Relaxed surfaces of W5S12Ag2 (P2)

Miller indices refer to the conventional cell with roughly a = 6.3 Å, b = 5.6 Å, c = 11.9 Å, beta = 88.7°. A slab's termination, or an adsorbate's site, needn't be the most stable one. Unless it was free, the lattice is the bulk crystal's, which may come from another functional.

A (001) slab (2 Ag, 12 S and 5 W atoms), relaxed in r2SCAN+rVV10 with the first 6 atoms held:
19
Lattice="5.5774 0 0 0 6.2516 0 0 0 23.6644" pbc="T T F"
S 3.718 0 10.495
S 0.934 1.563 10.493
S 3.716 3.126 10.499
S 0.925 4.688 10.495
S 4.894 1.366 13.533
S 2.517 5.012 13.539
S 3.718 -0.001 7.372
S 0.93 1.563 7.372
S 3.718 3.127 7.373
S 0.928 4.688 7.373
W 5.569 0.001 8.934
W 2.782 1.563 8.933
W 5.568 3.125 8.935
W 2.779 4.689 8.935
Ag 0.918 0.068 14.895
W 3.707 0.065 14.922
Ag 3.709 3.19 14.894
S 2.51 1.372 16.286
S 4.905 5.011 16.286

A (012) slab (12 Ag, 72 S and 30 W atoms), relaxed in r2SCAN+rVV10 with the first 40 atoms held:
114
Lattice="12.5032 0 0 0.1315 16.3536 0 0 0 26.9756" pbc="T T F"
Ag 6.317 11.356 11.449
Ag 12.569 11.356 11.449
S 5.012 9.259 11.681
S 11.264 9.259 11.681
S 0 0.127 12.433
S 3.125 0.126 12.428
S 6.252 0.127 12.433
S 9.377 0.126 12.428
S 1.563 4.307 12.524
S 4.688 4.315 12.52
S 7.814 4.307 12.524
S 10.94 4.315 12.52
W 1.563 1.907 12.811
W 4.688 1.909 12.812
W 7.815 1.907 12.811
W 10.94 1.909 12.812
S 1.366 7.633 13.415
S 7.618 7.633 13.415
Ag 3.192 9.449 13.492
Ag 9.443 9.449 13.492
W 6.317 9.454 13.488
W 12.569 9.454 13.488
S 1.371 11.27 13.557
S 7.622 11.27 13.557
S 1.695 14.581 14.469
S 4.82 14.577 14.476
S 7.947 14.581 14.469
S 11.072 14.577 14.476
S 3.126 2.414 14.563
S 6.252 2.409 14.562
S 9.378 2.414 14.563
S 12.503 2.409 14.562
W 0 0.006 14.85
W 3.126 0.007 14.849
W 6.252 0.006 14.85
W 9.377 0.007 14.849
S 5.017 9.652 15.299
S 11.268 9.652 15.299
Ag 0.066 7.552 15.527
Ag 6.317 7.552 15.527
S 1.53 7.134 7.249
S 4.706 7.125 7.237
S 7.709 7.048 7.297
S 10.988 7.053 7.294
S 4.898 13.32 7.546
S 11.15 14.137 7.711
S 6.263 3.83 8.301
S 12.49 3.835 8.296
S 9.371 3.865 8.322
S 3.124 4.037 8.299
W 7.792 5.581 8.844
W 10.953 5.579 8.836
W 1.385 5.661 8.778
W 4.866 5.657 8.772
S 1.025 11.616 9.076
Ag 10.996 16.163 9.193
S 7.559 11.613 9.259
W 6.173 13.389 9.316
S 7.344 15.256 9.267
Ag 3.082 13.229 9.355
W 12.467 13.553 9.433
Ag 9.241 13.59 9.49
S 1.403 15.169 9.687
S 1.59 2.025 10.397
S 4.672 2.015 10.396
S 7.81 1.989 10.408
S 10.933 1.977 10.402
S 3.126 6.261 10.36
S 6.267 6.248 10.549
S 9.378 6.219 10.51
S 12.473 6.238 10.55
W 3.128 3.811 10.774
W 6.258 3.767 10.794
W 9.37 3.756 10.798
W 12.501 3.762 10.787
S 4.912 13.451 11.186
S 11.204 13.524 11.281
S 4.948 5.397 15.706
S 11.168 5.462 15.805
S 9.475 12.661 16.447
S 0.166 12.666 16.458
S 3.23 12.671 16.454
S 6.407 12.672 16.463
S 1.562 0.53 16.595
S 4.683 0.544 16.595
S 7.817 0.524 16.597
S 10.941 0.525 16.597
W 1.697 14.5 16.884
W 4.819 14.483 16.875
W 7.945 14.496 16.884
W 11.07 14.472 16.86
S 7.648 3.737 17.283
Ag 2.988 5.354 17.479
W 6.218 5.361 17.547
Ag 9.334 5.672 17.626
Ag 4.683 2.781 17.712
S 1.113 3.668 17.697
W 12.43 5.529 17.669
S 1.299 7.317 17.73
S 7.287 7.296 17.903
W 9.52 12.693 18.747
S 3.281 15.008 18.675
S 6.358 15.01 18.675
S 9.54 15 18.665
S 12.602 15.006 18.666
W 0.123 12.7 18.753
W 3.264 12.701 18.755
W 6.378 12.704 18.761
S 4.822 11.033 19.1
S 11.075 11.026 19.103
S 4.905 4.771 19.266
S 11.155 5.577 19.441
S 1.696 12.39 20.419
S 7.953 12.387 20.418
